Relaxed structures: Pm-3m NiAl(110) on R-3m SrSn2As2(0001)

5 cells of NiAl(110) on 4 of SrSn2As2(0001), with [1-10] along [1-210]; the film is strained by +4.7% and +2.6% in the plane and −1.4% along its normal. The learned potential PET-MAD placed the film on the substrate, for up to three pairs of terminations. DFT then relaxed up to 6 Å on each side of the interface, with the rest of the substrate held and the rest of the film rigid, and the same atoms of each slab alone.

The interface (30 Al, 16 As, 30 Ni, 16 Sn and 8 Sr atoms), relaxed in r2SCAN+rVV10:
100
Lattice="4.2298 0 0 0 14.6523 0 0 0 40.96" pbc="T T F"
Sn 4.229 2.445 6.534
Sn 2.114 6.108 6.534
Sn 4.229 9.771 6.534
Sn 2.114 13.434 6.534
As 0 0.004 7.921
As 2.115 3.668 7.921
As 0 7.331 7.921
As 2.115 10.994 7.921
Sr 2.114 1.225 9.851
Sr 4.229 4.888 9.851
Sr 2.114 8.551 9.851
Sr 4.229 12.214 9.851
As 0 2.442 11.824
As 2.115 6.105 11.824
As 0 9.768 11.824
As 2.115 13.431 11.824
Sn 0 0 13.18
Sn 2.115 3.663 13.18
Sn 0 7.326 13.18
Sn 2.115 10.989 13.18
Sn 2.115 1.221 15.418
Sn 0 4.884 15.418
Sn 2.115 8.547 15.418
Sn 0 12.21 15.418
As 0 2.442 16.775
As 2.115 6.105 16.775
As 0 9.768 16.775
As 2.115 13.431 16.775
Sr 2.16 3.677 18.681
Sr 4.177 14.644 18.715
Sr 4.21 7.339 18.755
Sr 2.151 10.966 18.785
As 1.972 1.272 20.668
As 0.131 4.864 20.689
As 2.017 8.501 20.769
As 0.109 12.23 20.795
Sn 4.007 2.482 22.056
Sn 2.36 6.105 22.077
Sn 2.352 13.544 22.127
Sn 3.623 9.907 22.363
Al 1.027 1.03 24.536
Ni 3.254 2.543 24.476
Al 1.049 4.004 24.535
Ni 3.013 5.526 24.488
Ni 3.047 14.203 24.505
Al 0.966 6.962 24.565
Ni 3.21 8.42 24.592
Al 1.103 9.847 24.57
Ni 3.105 11.291 24.552
Al 0.947 12.743 24.574
Al 3.134 1.066 26.453
Ni 0.981 2.524 26.472
Al 3.139 4 26.45
Ni 1.052 5.468 26.483
Al 3.135 6.915 26.496
Ni 1.028 8.401 26.523
Al 3.146 9.861 26.522
Ni 0.991 11.305 26.517
Al 3.118 12.787 26.495
Ni 1.049 14.242 26.494
Al 1.02 1.069 28.458
Ni 3.097 2.53 28.454
Al 1.024 3.99 28.455
Ni 3.178 5.445 28.463
Al 1.026 6.914 28.474
Ni 3.118 8.383 28.469
Al 1.025 9.856 28.492
Ni 3.148 11.325 28.478
Al 1.028 12.791 28.474
Ni 3.163 14.263 28.465
Al 3.138 1.063 30.441
Al 3.138 3.994 30.441
Al 3.138 6.924 30.441
Al 3.138 9.854 30.441
Al 3.138 12.785 30.441
Ni 1.02 2.528 30.454
Ni 1.02 5.459 30.454
Ni 1.02 8.389 30.454
Ni 1.02 11.32 30.454
Ni 1.02 14.25 30.454
Al 1.028 1.063 32.44
Ni 3.147 2.528 32.389
Al 1.028 3.994 32.44
Ni 3.147 5.459 32.389
Al 1.028 6.924 32.44
Ni 3.147 8.389 32.389
Al 1.028 9.855 32.44
Ni 3.147 11.32 32.389
Al 1.028 12.785 32.44
Ni 3.147 14.25 32.389
Ni 1.03 2.529 34.323
Ni 1.03 5.459 34.323
Ni 1.03 8.389 34.323
Ni 1.03 11.32 34.323
Ni 1.03 14.25 34.323
Al 3.144 1.063 34.431
Al 3.144 3.994 34.431
Al 3.144 6.924 34.431
Al 3.144 9.855 34.431
Al 3.144 12.785 34.431

The strained slab of Pm-3m NiAl(110) alone (30 Al and 30 Ni atoms), relaxed in r2SCAN+rVV10:
60
Lattice="4.2298 0 0 0 14.6523 0 0 0 23.04" pbc="T T F"
Al 1.024 1.067 6.526
Al 1.024 3.997 6.526
Al 1.024 6.928 6.526
Al 1.024 9.858 6.526
Al 1.024 12.788 6.526
Ni 3.139 2.531 6.667
Ni 3.139 5.462 6.667
Ni 3.139 8.393 6.667
Ni 3.139 11.324 6.667
Ni 3.139 14.253 6.667
Al 3.139 1.066 8.544
Al 3.139 3.997 8.543
Al 3.139 6.927 8.543
Al 3.139 9.858 8.543
Al 3.139 12.788 8.544
Ni 1.024 2.532 8.57
Ni 1.024 5.462 8.57
Ni 1.024 8.393 8.57
Ni 1.024 11.323 8.57
Ni 1.024 14.253 8.57
Al 1.024 1.066 10.538
Ni 3.139 2.531 10.519
Al 1.024 3.997 10.538
Ni 3.138 5.462 10.519
Al 1.024 6.927 10.538
Ni 3.139 8.392 10.519
Al 1.024 9.857 10.538
Ni 3.139 11.322 10.519
Al 1.023 12.788 10.538
Ni 3.137 14.253 10.519
Al 3.14 1.066 12.507
Ni 1.022 2.531 12.521
Al 3.14 3.996 12.507
Ni 1.022 5.461 12.521
Al 3.14 6.927 12.507
Ni 1.022 8.392 12.521
Al 3.14 9.857 12.507
Ni 1.022 11.322 12.521
Al 3.14 12.788 12.507
Ni 1.022 14.253 12.521
Al 1.029 1.066 14.506
Ni 3.148 2.531 14.456
Al 1.029 3.996 14.506
Ni 3.148 5.461 14.456
Al 1.029 6.927 14.506
Ni 3.148 8.392 14.456
Al 1.029 9.857 14.506
Ni 3.148 11.322 14.456
Al 1.029 12.788 14.506
Ni 3.148 14.253 14.456
Ni 1.032 2.531 16.389
Ni 1.032 5.462 16.389
Ni 1.032 8.392 16.389
Ni 1.032 11.323 16.389
Ni 1.032 14.253 16.389
Al 3.146 1.066 16.497
Al 3.146 3.996 16.497
Al 3.146 6.927 16.497
Al 3.146 9.857 16.497
Al 3.146 12.788 16.497
